Relaxed structures from a DFT study of cyclo[CH2CHCHCHCHCH] adsorbed on Ru/Si-terminated CsCl-type RuSi(110)

They can include metastable forms and reference structures, such as a clean host or a free molecule. Learned potentials proposed many of the starting structures, and made any amorphous part.

A slab (C6H7Ru32Si32), relaxed in rev-vdW-DF2 with the first 32 atoms held:
77
Lattice="10.1525 0 0 -3.3842 9.5719 0 0 0 22.5" pbc="T T F"
Ru 0.846 1.196 6
Si 3.384 1.196 6
Ru 5.922 1.196 6
Si 8.46 1.196 6
Si 0 3.59 6
Ru 2.538 3.59 6
Si 5.076 3.59 6
Ru 7.614 3.59 6
Ru -0.846 5.982 6
Si 1.692 5.982 6
Ru 4.23 5.982 6
Si 6.768 5.982 6
Si -1.692 8.375 6
Ru 0.846 8.375 6
Si 3.384 8.375 6
Ru 5.922 8.375 6
Si 0 0 8.072
Ru 2.538 0 8.072
Si 5.076 0 8.072
Ru 7.614 0 8.072
Ru -0.846 2.393 8.072
Si 1.692 2.393 8.072
Ru 4.23 2.393 8.072
Si 6.768 2.393 8.072
Si -1.692 4.786 8.072
Ru 0.846 4.786 8.072
Si 3.384 4.786 8.072
Ru 5.922 4.786 8.072
Ru -2.538 7.179 8.072
Si 0 7.179 8.072
Ru 2.538 7.179 8.072
Si 5.076 7.179 8.072
Ru 0.84 1.188 10.08
Ru 5.93 1.187 10.077
Ru 2.499 3.601 10.106
Ru 7.625 3.586 10.074
Ru -0.81 5.954 10.126
Ru 0.868 8.364 10.102
Ru 5.915 8.362 10.081
Si 3.378 1.198 10.161
Si 8.463 1.194 10.156
Si -0.001 3.583 10.198
Si 5.077 3.592 10.176
Ru 4.177 5.996 10.152
Si 6.772 5.987 10.168
Si -1.709 8.391 10.178
Si 3.381 8.386 10.197
Si 1.706 5.975 10.26
Ru 2.535 0.036 12.121
Ru 7.644 0.014 12.115
Ru 4.235 2.364 12.089
Ru 9.295 2.364 12.111
Ru 5.97 4.785 12.092
Ru 7.607 7.183 12.119
Si -0.066 7.25 12.13
Si 1.7 2.413 12.225
Si 5.086 7.194 12.195
Si 5.09 0.026 12.275
Si 6.76 2.397 12.253
Ru 0.863 4.785 12.309
Si 8.462 4.773 12.258
Ru 2.459 7.216 12.282
Si -3.361 9.57 12.291
Si 3.46 4.725 12.491
C 3.534 5.097 14.421
C 0.738 5.762 14.382
C 1.737 6.845 14.442
C 3.108 6.533 14.458
C 1.137 4.416 14.558
H -0.299 6.045 14.582
H 4.551 4.957 14.812
H 3.811 7.286 14.819
H 1.4 7.817 14.809
H 2.835 3.112 14.924
H 0.365 3.702 14.858
C 2.531 4.16 15.082
H 2.508 4.327 16.18

A slab (C6H7Ru32Si32), relaxed in rev-vdW-DF2 with the first 32 atoms held:
77
Lattice="10.1525 0 0 -3.3842 9.5719 0 0 0 22.5" pbc="T T F"
Ru 0.846 1.196 6
Si 3.384 1.196 6
Ru 5.922 1.196 6
Si 8.46 1.196 6
Si 0 3.59 6
Ru 2.538 3.59 6
Si 5.076 3.59 6
Ru 7.614 3.59 6
Ru -0.846 5.982 6
Si 1.692 5.982 6
Ru 4.23 5.982 6
Si 6.768 5.982 6
Si -1.692 8.375 6
Ru 0.846 8.375 6
Si 3.384 8.375 6
Ru 5.922 8.375 6
Si 0 0 8.072
Ru 2.538 0 8.072
Si 5.076 0 8.072
Ru 7.614 0 8.072
Ru -0.846 2.393 8.072
Si 1.692 2.393 8.072
Ru 4.23 2.393 8.072
Si 6.768 2.393 8.072
Si -1.692 4.786 8.072
Ru 0.846 4.786 8.072
Si 3.384 4.786 8.072
Ru 5.922 4.786 8.072
Ru -2.538 7.179 8.072
Si 0 7.179 8.072
Ru 2.538 7.179 8.072
Si 5.076 7.179 8.072
Ru 0.847 1.2 10.085
Ru 5.92 1.196 10.085
Ru 2.509 3.609 10.113
Ru 7.615 3.592 10.085
Ru -0.817 5.96 10.118
Ru 4.202 6.004 10.113
Ru 0.876 8.356 10.118
Ru 5.92 8.374 10.085
Si 3.383 1.197 10.176
Si 8.46 1.197 10.165
Si -0.005 3.582 10.197
Si 5.081 3.586 10.181
Si 6.768 5.983 10.176
Si -1.697 8.379 10.183
Si 3.39 8.383 10.197
Si 1.689 5.985 10.251
Ru 2.541 0.012 12.119
Ru 7.627 0.017 12.117
Ru 4.229 2.383 12.12
Ru 9.295 2.377 12.117
Ru 5.931 4.79 12.12
Ru 7.604 7.173 12.119
Si 5.083 0.01 12.241
Si 3.407 4.771 12.195
Si 8.453 4.777 12.241
Si -0.015 7.19 12.225
Si 1.692 2.377 12.253
Si 6.758 2.4 12.28
Ru 0.861 4.783 12.261
Ru 2.546 7.167 12.261
Si 5.092 7.185 12.252
Si -3.372 9.564 12.279
C 1.187 4.813 14.584
C 2.63 6.851 14.583
H 3.373 4.795 14.701
H 1.05 3.748 14.8
H 3.589 7.334 14.798
C 0.076 5.644 14.899
C 1.477 7.623 14.898
H -0.919 5.198 14.981
C 2.513 5.404 15.025
H 1.57 8.709 14.98
C 0.234 7.018 15.145
H -0.631 7.631 15.402
H 2.532 5.392 16.14

A slab (C6H7Ru32Si32), relaxed in rev-vdW-DF2 with the first 32 atoms held:
77
Lattice="10.1525 0 0 -3.3842 9.5719 0 0 0 22.5" pbc="T T F"
Ru 0.846 1.196 6
Si 3.384 1.196 6
Ru 5.922 1.196 6
Si 8.46 1.196 6
Si 0 3.59 6
Ru 2.538 3.59 6
Si 5.076 3.59 6
Ru 7.614 3.59 6
Ru -0.846 5.982 6
Si 1.692 5.982 6
Ru 4.23 5.982 6
Si 6.768 5.982 6
Si -1.692 8.375 6
Ru 0.846 8.375 6
Si 3.384 8.375 6
Ru 5.922 8.375 6
Si 0 0 8.072
Ru 2.538 0 8.072
Si 5.076 0 8.072
Ru 7.614 0 8.072
Ru -0.846 2.393 8.072
Si 1.692 2.393 8.072
Ru 4.23 2.393 8.072
Si 6.768 2.393 8.072
Si -1.692 4.786 8.072
Ru 0.846 4.786 8.072
Si 3.384 4.786 8.072
Ru 5.922 4.786 8.072
Ru -2.538 7.179 8.072
Si 0 7.179 8.072
Ru 2.538 7.179 8.072
Si 5.076 7.179 8.072
Ru 0.848 1.197 10.077
Ru 5.931 1.189 10.076
Ru 2.505 3.618 10.137
Ru 7.625 3.584 10.076
Ru -0.823 5.965 10.108
Ru 4.192 6.005 10.137
Ru 0.87 8.36 10.108
Ru 5.923 8.373 10.077
Si 3.382 1.196 10.166
Si 8.464 1.194 10.158
Si -0.005 3.588 10.197
Si 5.08 3.586 10.181
Si 6.769 5.985 10.166
Si -1.702 8.383 10.18
Si 3.384 8.381 10.197
Si 1.698 5.978 10.271
Ru 2.533 0.016 12.118
Ru 7.644 0.015 12.112
Ru 4.242 2.354 12.102
Ru 9.302 2.361 12.112
Ru 5.963 4.788 12.102
Ru 7.598 7.179 12.118
Si 1.69 2.386 12.195
Si -0.04 7.208 12.165
Si 5.082 7.184 12.195
Si 5.08 0.011 12.257
Si 6.764 2.396 12.257
Ru 0.796 4.816 12.283
Si 8.452 4.779 12.257
Ru 2.493 7.217 12.282
Si -3.372 9.563 12.286
Si 3.474 4.723 12.465
C 1.701 4.436 14.4
C 3.084 4.998 14.387
C 3.154 6.49 14.399
C 0.56 5.244 14.547
C 2.012 7.297 14.546
H 1.624 3.369 14.623
H 4.135 6.918 14.622
H -0.154 7.29 14.727
H -0.365 4.749 14.856
H 2.171 8.334 14.855
C 0.719 6.672 15.007
H 3.776 4.51 15.087
H 0.722 6.67 16.119

A slab (C6H7Ru32Si32), relaxed in rev-vdW-DF2 with the first 32 atoms held:
77
Lattice="10.1525 0 0 -3.3842 9.5719 0 0 0 22.5" pbc="T T F"
Ru 0.846 1.196 6
Si 3.384 1.196 6
Ru 5.922 1.196 6
Si 8.46 1.196 6
Si 0 3.59 6
Ru 2.538 3.59 6
Si 5.076 3.59 6
Ru 7.614 3.59 6
Ru -0.846 5.982 6
Si 1.692 5.982 6
Ru 4.23 5.982 6
Si 6.768 5.982 6
Si -1.692 8.375 6
Ru 0.846 8.375 6
Si 3.384 8.375 6
Ru 5.922 8.375 6
Si 0 0 8.072
Ru 2.538 0 8.072
Si 5.076 0 8.072
Ru 7.614 0 8.072
Ru -0.846 2.393 8.072
Si 1.692 2.393 8.072
Ru 4.23 2.393 8.072
Si 6.768 2.393 8.072
Si -1.692 4.786 8.072
Ru 0.846 4.786 8.072
Si 3.384 4.786 8.072
Ru 5.922 4.786 8.072
Ru -2.538 7.179 8.072
Si 0 7.179 8.072
Ru 2.538 7.179 8.072
Si 5.076 7.179 8.072
Ru 0.848 1.199 10.086
Ru 5.926 1.193 10.081
Ru 2.506 3.614 10.122
Ru 7.621 3.595 10.087
Ru -0.798 5.949 10.135
Ru 4.192 6.004 10.122
Ru 0.863 8.367 10.103
Ru 5.921 8.37 10.085
Si 3.387 1.194 10.171
Si 8.46 1.196 10.165
Si -0.007 3.58 10.207
Si 5.087 3.588 10.182
Si 1.697 5.982 10.24
Si 6.764 5.983 10.176
Si -1.705 8.386 10.182
Si 3.393 8.396 10.179
Ru 2.534 0.027 12.126
Ru 7.625 0.002 12.116
Ru 4.239 2.365 12.11
Ru 9.284 2.367 12.12
Ru 5.938 4.796 12.118
Si -0.057 7.234 12.146
Ru 7.603 7.165 12.119
Si 1.685 2.384 12.235
Si 3.437 4.744 12.231
Ru 2.492 7.188 12.238
Si 5.084 0.006 12.281
Si 6.756 2.4 12.273
Ru 0.897 4.757 12.322
Si 8.462 4.774 12.272
Si 5.072 7.184 12.264
Si -3.375 9.554 12.278
C 1.001 5.872 14.404
C 2.201 6.722 14.438
H 0.037 6.375 14.535
C 1.06 4.473 14.598
H 2.547 2.878 14.773
H 0.118 3.973 14.841
H 2.028 7.739 14.807
C 3.408 6.076 14.945
H 4.302 6.697 15.051
C 2.287 3.852 15.232
C 3.478 4.756 15.247
H 4.426 4.333 15.589
H 2.025 3.593 16.281

A slab (C6H7Ru32Si32), relaxed in rev-vdW-DF2 with the first 32 atoms held:
77
Lattice="10.1525 0 0 -3.3842 9.5719 0 0 0 22.5" pbc="T T F"
Ru 0.846 1.196 6
Si 3.384 1.196 6
Ru 5.922 1.196 6
Si 8.46 1.196 6
Si 0 3.59 6
Ru 2.538 3.59 6
Si 5.076 3.59 6
Ru 7.614 3.59 6
Ru -0.846 5.982 6
Si 1.692 5.982 6
Ru 4.23 5.982 6
Si 6.768 5.982 6
Si -1.692 8.375 6
Ru 0.846 8.375 6
Si 3.384 8.375 6
Ru 5.922 8.375 6
Si 0 0 8.072
Ru 2.538 0 8.072
Si 5.076 0 8.072
Ru 7.614 0 8.072
Ru -0.846 2.393 8.072
Si 1.692 2.393 8.072
Ru 4.23 2.393 8.072
Si 6.768 2.393 8.072
Si -1.692 4.786 8.072
Ru 0.846 4.786 8.072
Si 3.384 4.786 8.072
Ru 5.922 4.786 8.072
Ru -2.538 7.179 8.072
Si 0 7.179 8.072
Ru 2.538 7.179 8.072
Si 5.076 7.179 8.072
Ru 0.848 1.204 10.083
Ru 5.922 1.189 10.077
Ru 7.622 3.599 10.087
Ru 4.194 6.011 10.124
Ru 0.884 8.352 10.12
Ru 5.919 8.369 10.08
Si 3.385 1.193 10.161
Si 8.459 1.195 10.151
Si -0.01 3.574 10.219
Ru 2.468 3.64 10.168
Si 5.099 3.576 10.179
Ru -0.772 5.927 10.175
Si 1.711 6.002 10.219
Si 6.766 5.982 10.169
Si -1.721 8.392 10.178
Si 3.388 8.383 10.207
Ru 2.546 0.018 12.11
Ru 7.638 0.028 12.113
Ru 4.224 2.369 12.096
Ru 9.276 2.354 12.124
Si 3.438 4.767 12.146
Ru 5.924 4.802 12.113
Ru 7.595 7.159 12.109
Si -0.063 7.255 12.11
Si 1.65 2.326 12.212
Si 8.419 4.73 12.245
Si 5.103 0.041 12.252
Si 6.735 2.402 12.318
Ru 2.51 7.157 12.322
Si 5.086 7.198 12.262
Si -3.366 9.545 12.324
Ru 0.89 4.791 12.466
C 0.453 6.097 14.388
C 1.532 7.111 14.39
C 2.074 4.317 14.529
C 2.881 6.709 14.537
C 0.72 4.721 14.634
H 4.154 4.95 14.626
H -0.563 6.458 14.568
H 2.305 3.26 14.695
H 1.231 8.127 14.655
H -0.074 4.034 14.936
H 3.588 7.457 14.907
C 3.154 5.287 14.952
H 3.186 5.254 16.064
